Relaxed crystal structures

La4O4BrCl3 (P4mm), relaxed in r2SCAN:
{"group": "P4mm", "cell": {"a": 4.124, "c": 14.239}, "sites": [["La", "1a", 0, 0, 0], ["La", "1a", 0, 0, 0.4871], ["La", "1b", 0.5, 0.5, 0.1696], ["La", "1b", 0.5, 0.5, 0.6571], ["O", "2c", 0.5, 0, 0.0855], ["O", "2c", 0.5, 0, 0.5727], ["Br", "1a", 0, 0, 0.7639], ["Cl", "1a", 0, 0, 0.2656], ["Cl", "1b", 0.5, 0.5, 0.3938], ["Cl", "1b", 0.5, 0.5, 0.9049]]}

La2(CN2)F4 (R-3m), relaxed in r2SCAN:
{"group": "R-3m", "cell": {"a": 4.106, "c": 27.244}, "sites": [["La", "6c", 0, 0, 0.2331], ["C", "3a", 0, 0, 0], ["N", "6c", 0, 0, 0.0452], ["F", "6c", 0, 0, 0.1449], ["F", "6c", 0, 0, 0.439]]}

La3AcO4F4 (R3m), relaxed in r2SCAN:
{"group": "R3m", "cell": {"a": 4.089, "c": 40.785}, "sites": [["La", "3a", 0, 0, 0.121], ["La", "3a", 0, 0, 0.3805], ["La", "3a", 0, 0, 0.624], ["Ac", "3a", 0, 0, 0.8806], ["O", "3a", 0, 0, 0.0626], ["O", "3a", 0, 0, 0.4393], ["O", "3a", 0, 0, 0.5647], ["O", "3a", 0, 0, 0.9423], ["F", "3a", 0, 0, 0.1853], ["F", "3a", 0, 0, 0.3174], ["F", "3a", 0, 0, 0.6877], ["F", "3a", 0, 0, 0.8144]]}

LaOF (R-3m), relaxed in PBEsol:
{"group": "R-3m", "cell": {"a": 4.013, "c": 20.069}, "sites": [["La", "6c", 0, 0, 0.2418], ["O", "6c", 0, 0, 0.1231], ["F", "6c", 0, 0, 0.371]]}

La2ThO4F2 (P-3m1), relaxed in r2SCAN:
{"group": "P-3m1", "cell": {"a": 4.014, "c": 9.995}, "sites": [["Th", "1a", 0, 0, 0], ["La", "2d", "1/3", "2/3", 0.3128], ["O", "2d", "1/3", "2/3", 0.0761], ["O", "2c", 0, 0, 0.2447], ["F", "2d", "1/3", "2/3", 0.5764]]}
